Relaxed surfaces of VLi2Mo3N6 (P6322)

Miller indices refer to the conventional cell with roughly a = 4.9 Å, c = 10.4 Å. A slab's termination, or an adsorbate's site, needn't be the most stable one. Unless it was free, the lattice is the bulk crystal's, which may come from another functional.

A (0001) slab (8 Li, 12 Mo, 24 N and 4 V atoms, net moment 4.8 μB), relaxed in r2SCAN:
48
Lattice="4.9463 0 0 0.0105 8.5732 0 0 0 25.0697" pbc="T T F"
Li 1.63 2.906 7.65
Li 4.119 4.426 7.65
V 2.493 7.307 7.607
N 3.277 2.999 8.644
N 0.827 4.398 8.638
N 3.294 0.012 8.667
N 0.814 1.53 8.678
N 3.266 5.917 8.653
N 0.951 7.268 8.684
Mo 0.028 0.132 9.912
Mo 2.466 1.545 9.858
Mo 4.932 2.966 9.911
Mo 2.455 4.403 9.923
Mo 0.03 5.833 9.868
Mo 2.496 7.259 10.094
N 3.286 0.192 11.244
N 0.894 1.547 11.208
N 3.254 2.925 11.194
N 0.791 4.445 11.192
N 3.383 5.809 11.256
N 0.79 7.212 11.253
Li 0 0.121 12.549
V 2.497 1.556 12.533
Li 0.005 2.981 12.459
Li 2.462 4.408 12.541
V 4.916 5.842 12.557
Li 2.462 7.268 12.631
N 4.028 1.523 13.833
N 1.679 2.927 13.838
N 4.123 4.48 13.845
N 1.671 0.16 13.898
N 1.571 5.834 13.881
N 4.161 7.213 13.896
Mo 4.919 2.973 14.996
Mo 0.007 0.118 15.166
Mo 2.435 1.548 15.222
Mo 2.434 4.42 15.177
Mo 4.946 5.833 15.232
Mo 2.483 7.253 15.18
N 4.146 1.632 16.437
N 1.518 2.982 16.406
N 4.114 4.3 16.422
N 1.651 5.817 16.411
N 4.138 7.288 16.446
N 1.635 0.113 16.452
Li 3.289 0.142 17.44
Li 0.839 7.195 17.44
V 4.922 3.02 17.483

A (0001) slab (4 Li, 6 Mo, 12 N and 2 V atoms, net moment 4.7 μB), relaxed in r2SCAN with the first 12 atoms held:
24
Lattice="4.9463 0 0 2.4679 4.2866 0 0 0 23.7433" pbc="T T F"
Mo 4.94 0.01 9.912
Mo 4.934 2.871 9.861
Mo 2.465 1.443 9.964
N 4.154 1.489 11.208
N 6.521 2.874 11.208
N 4.131 4.246 11.197
Li 2.466 1.426 12.535
V 4.935 2.853 12.535
Li 7.409 4.284 12.535
N 5.741 1.462 13.873
N 3.363 2.857 13.861
N 5.745 4.217 13.861
Li 4.937 2.875 7.346
Li 4.939 0.015 7.383
V 2.466 1.446 7.362
N 1.654 0.049 8.595
N 4.077 1.434 8.595
N 1.662 2.842 8.594
Mo 2.482 1.419 15.192
Mo 2.47 4.273 15.19
Mo 4.954 2.84 15.267
N 0.854 1.385 16.313
N 3.293 2.841 16.313
N 5.787 4.283 16.314

A (10-13) slab (16 Li, 24 Mo, 48 N and 8 V atoms, net moment 15.3 μB), relaxed in r2SCAN with the first 36 atoms held:
96
Lattice="4.9515 0 0 2.4758 16.5849 0 0 0 25.3304" pbc="T T F"
Mo 2.491 7.772 10.72
N 1.608 9.665 10.766
Li 2.476 11.615 10.901
N 3.251 13.595 10.996
N 0.79 0.866 11.194
Mo 2.46 15.513 11.17
V 4.952 2.758 11.362
N 4.176 4.668 11.514
Mo 4.963 6.635 11.582
N 4.176 8.601 11.65
V 4.952 10.512 11.802
N 5.742 12.403 11.97
Mo 4.936 14.341 11.994
N 5.727 16.259 12.168
Li 2.476 1.654 12.263
N 1.608 3.605 12.398
Mo 2.491 5.497 12.444
N 1.686 7.408 12.624
Li 2.476 9.404 12.707
N 3.344 11.357 12.839
Mo 2.464 13.269 12.936
N 3.344 15.18 13.034
Li 4.952 0.549 13.166
N 4.162 2.544 13.249
Mo 4.967 4.455 13.428
N 4.084 6.348 13.475
Li 4.952 8.298 13.609
N 5.727 10.279 13.705
Mo 4.936 12.197 13.878
N 5.742 14.135 13.902
V 4.952 16.026 14.071
N 1.7 1.352 14.223
Mo 2.488 3.318 14.29
N 1.7 5.284 14.358
V 2.476 7.195 14.51
N 3.266 9.086 14.679
Li 4.442 0.533 6.741
N 0.848 1.741 7.36
N 0.948 5.273 7.711
Li 5.081 7.234 7.675
Mo 5.002 3.58 7.768
N 4.108 9.415 7.849
Mo 4.889 11.286 8.181
N 4.002 12.966 8.161
Li 4.857 14.942 8.231
N 3.275 0.334 8.285
N 3.309 4.102 8.42
Mo 2.48 2.194 8.459
V 2.321 5.969 8.704
N 1.691 7.994 8.791
N 6.585 11.795 8.814
Mo 2.485 9.903 8.904
V 2.625 13.744 9.134
N 3.269 15.713 9.248
Mo 4.941 1.087 9.257
N 0.824 3.038 9.507
N 4.062 6.931 9.65
Li 4.887 5.069 9.681
Mo 4.957 8.834 9.714
N 4.118 10.777 9.945
Li 5.004 12.78 10.097
N 5.835 14.66 10.113
Mo 4.948 16.577 10.214
N 3.348 1.902 10.308
Li 2.485 3.799 10.511
N 1.679 5.856 10.546
Mo 2.457 11.037 14.714
N 3.254 12.954 14.87
Li 2.464 14.976 14.917
N 4.052 0.282 15.106
Mo 4.958 2.162 15.135
N 4.171 4.078 15.334
Li 4.892 6.045 15.327
N 5.814 7.991 15.527
Mo 4.933 9.948 15.65
N 5.828 11.874 15.777
Li 4.99 13.757 15.763
N 4.121 15.774 15.933
Mo 2.479 1.141 16.195
N 1.595 3.056 16.187
Li 2.376 5.229 16.397
N 3.284 7.08 16.379
Mo 2.463 8.921 16.57
N 3.271 10.821 16.629
V 2.599 12.823 16.728
Mo 4.955 0.072 16.985
N 6.591 14.74 17.032
N 4.185 1.953 17.052
V 5.083 3.898 17.081
Mo 4.957 7.574 17.247
N 5.398 5.619 17.453
N 5.728 9.398 17.565
Li 4.826 11.531 17.717
N 4.017 13.566 17.688
Mo 4.896 15.221 17.7
N 1.568 0.38 18.081

A (11-24) slab (24 Li, 36 Mo, 72 N and 12 V atoms, net moment 13.1 μB), relaxed in r2SCAN with the first 48 atoms held:
144
Lattice="8.5732 0 0 0.0121 14.4186 0 0 0 24.2501" pbc="T T F"
N 1.461 9.966 10.921
N 4.216 9.953 10.919
N 0.043 13.523 10.895
N 2.799 13.545 10.888
N 7.143 9.891 10.985
N 5.701 13.473 10.965
V 1.424 0.628 11.229
Li 4.281 0.629 11.227
Li 7.138 0.63 11.227
Mo 0.004 4.242 11.219
Mo 2.865 4.206 11.182
Li 1.423 7.846 11.22
Li 4.28 7.846 11.22
V 7.137 7.848 11.218
Mo 5.703 11.404 11.195
Mo 8.563 11.443 11.228
Mo 5.723 4.28 11.254
Mo 2.844 11.48 11.264
N 0.061 2.149 11.549
N 5.708 2.211 11.483
N 1.484 5.723 11.538
N 4.241 5.728 11.515
N 7.156 5.795 11.462
N 2.817 2.153 11.562
N 5.744 8.27 12.721
N 8.5 8.256 12.718
N 4.327 11.826 12.694
N 7.083 11.848 12.688
N 2.853 8.194 12.784
N 1.411 11.776 12.764
Mo 4.288 2.545 13.019
Mo 7.148 2.509 12.981
Li 5.706 6.149 13.019
Li 8.564 6.149 13.019
V 2.847 6.151 13.017
Mo 1.413 9.707 12.994
Mo 4.273 9.746 13.027
V 5.72 13.349 13.029
Li 2.861 13.351 13.027
Li 8.576 13.351 13.027
Mo 1.434 2.583 13.053
Mo 7.127 9.783 13.063
N 1.419 0.515 13.283
N 4.345 0.453 13.348
N 5.768 4.026 13.337
N 8.524 4.031 13.315
N 2.866 4.098 13.261
N 7.1 0.456 13.362
N 1.417 13.591 7.334
N 0.096 2.523 7.389
N 2.768 2.532 7.416
Li 7.17 3.976 7.4
N 7.155 13.403 7.412
N 4.255 13.519 7.354
N 5.717 2.472 7.545
Li 4.27 3.98 7.456
N 7.167 9.126 7.461
Mo 5.697 0.409 7.688
Mo 2.843 0.513 7.718
Mo 8.551 0.509 7.722
V 1.431 3.586 7.724
Mo 2.819 7.545 7.674
Mo 0.042 7.691 7.749
Mo 5.696 7.71 7.748
Li 1.44 11.132 7.677
Li 4.241 11.249 7.66
N 5.696 5.731 7.838
V 7.129 11.103 7.789
N 2.813 5.571 7.902
N 0.049 5.663 7.859
N 1.485 9.045 8.021
N 4.217 9.054 8
N 4.32 0.814 9.144
N 2.852 11.614 9.137
N 8.511 11.64 9.095
N 5.752 11.657 9.09
N 1.412 0.767 9.209
N 7.092 0.832 9.151
V 5.736 2.474 9.262
Mo 7.14 5.912 9.334
V 2.879 9.559 9.349
Mo 1.431 5.922 9.407
Mo 4.281 5.922 9.386
Mo 1.415 13.112 9.374
Mo 4.276 13.155 9.423
Li 2.945 2.304 9.52
Li 8.5 2.322 9.524
Li 5.615 9.513 9.541
Mo 7.14 13.189 9.465
Li 0.084 9.525 9.551
N 4.352 3.839 9.744
N 7.099 3.848 9.744
N 1.421 3.858 9.678
N 2.857 7.439 9.653
N 8.535 7.447 9.693
N 5.749 7.45 9.692
N 2.798 10.137 14.503
N 0.048 10.152 14.498
N 1.451 6.54 14.552
N 4.235 6.538 14.551
N 7.132 6.554 14.596
N 5.694 10.131 14.573
Li 1.322 4.48 14.699
Li 4.375 4.466 14.68
Li 4.211 11.656 14.73
Li 7.235 11.691 14.728
Mo 2.861 0.798 14.782
Mo 8.57 0.836 14.827
Mo 5.705 8.065 14.847
Mo 5.711 0.877 14.871
V 7.145 4.439 14.89
Mo 2.839 8.073 14.912
Mo 8.55 8.072 14.856
V 1.443 11.515 14.987
N 5.719 13.221 15.039
N 4.232 2.347 15.149
N 7.146 2.379 15.109
N 0.055 13.177 15.104
N 2.828 13.153 15.101
N 1.477 2.333 15.156
N 5.764 4.948 16.224
N 8.504 4.945 16.225
N 1.386 8.256 16.401
N 4.315 8.298 16.396
N 7.097 8.429 16.352
V 2.853 2.882 16.463
Mo 1.383 6.285 16.499
Mo 4.308 6.286 16.494
V 5.745 10.406 16.525
Mo 4.293 13.473 16.528
Mo 7.16 13.488 16.531
Li 8.538 2.762 16.573
Li 5.737 2.855 16.569
Mo 7.123 6.448 16.579
Mo 1.435 13.58 16.56
N 1.438 11.513 16.703
N 2.874 0.586 16.835
N 2.855 4.877 16.819
Li 2.896 10.022 16.845
Li 8.563 9.998 16.795
N 7.072 11.465 16.82
N 5.706 0.402 16.912
N 8.548 0.479 16.894
N 4.401 11.463 16.873

A (10-12) slab (16 Li, 24 Mo, 48 N and 8 V atoms, net moment 9.2 μB), relaxed in r2SCAN with the first 34 atoms held:
96
Lattice="4.9515 0 0 0 13.5417 0 0 0 27.8081" pbc="T T F"
N 3.251 9.412 11.631
N 4.084 2.612 11.685
Li 0 0.674 11.943
Li 2.476 7.453 11.934
N 1.608 5.515 12.192
N 0.776 12.256 12.246
Mo 2.491 3.651 12.525
Mo 4.936 10.342 12.46
N 1.686 1.743 12.731
N 0.79 8.439 12.824
V 0 6.552 13.037
Li 2.476 13.313 13.049
N 4.176 4.649 13.27
N 3.344 11.373 13.31
Mo 0.012 2.709 13.597
Mo 2.464 9.48 13.597
N 4.176 0.769 13.924
N 3.344 7.588 13.884
Li 2.476 5.647 14.145
V 0 12.409 14.157
N 0.79 10.522 14.371
N 1.686 3.676 14.463
Mo 2.491 1.767 14.669
Mo 4.936 8.618 14.735
N 0.776 6.704 14.948
N 1.608 13.446 15.002
Li 0 4.745 15.251
Li 2.476 11.508 15.26
N 4.084 2.807 15.509
N 3.251 9.548 15.563
Mo 0.016 0.943 15.842
Mo 2.46 7.634 15.777
N 4.162 12.577 16.048
N 3.266 5.731 16.141
N 4.034 6.016 7.343
Li 2.094 10.948 7.506
N 0.363 2.542 7.609
V 0.045 4.37 7.66
N 1.764 9.043 7.922
Mo 2.51 7.129 8.053
Mo 0.019 0.701 8.228
N 0.843 12.363 8.214
N 1.579 5.34 8.38
Li 2.317 3.1 8.557
Li 0.022 9.912 8.63
N 3.29 1.354 9.022
N 3.935 8.168 9.088
Mo 4.928 6.388 9.24
Mo 2.493 13.075 9.164
N 4.162 4.467 9.445
N 3.281 11.13 9.394
V 2.52 9.264 9.531
Li 4.859 2.555 9.813
N 1.664 7.306 9.94
N 0.855 0.594 9.997
Mo 4.945 12.177 10.235
Mo 2.466 5.393 10.282
N 0.869 10.277 10.537
N 1.683 3.481 10.598
V 2.469 1.584 10.839
Li 4.929 8.355 10.886
N 3.268 13.179 11.049
N 4.143 6.371 11.165
Mo 0.014 4.476 11.371
Mo 2.462 11.293 11.389
V 2.506 3.841 16.341
Li 0.022 10.607 16.353
N 1.697 1.93 16.587
N 0.871 8.662 16.631
Mo 2.483 0.002 16.911
Mo 4.947 6.766 16.914
N 0.877 4.872 17.198
N 1.705 11.621 17.27
Li 0.026 2.972 17.435
V 2.501 9.701 17.496
N 3.265 7.794 17.732
N 4.158 0.978 17.771
Mo 0.004 12.627 17.979
Mo 2.46 5.878 18.068
N 3.322 3.946 18.217
N 4.082 10.726 18.394
Li 2.453 1.912 18.499
Li 0.038 8.785 18.48
N 1.57 0.124 18.838
N 0.797 6.81 18.829
Mo 4.946 5.008 19.083
Mo 2.447 11.835 19.165
N 0.883 3.137 19.502
N 1.592 9.979 19.527
V 4.846 1.188 19.649
Li 2.219 7.935 19.729
N 4.171 12.785 19.947
N 3.344 5.653 20.026
Mo 2.539 3.784 20.067
Mo 0.058 10.969 20.113
N 3.516 2.274 20.396
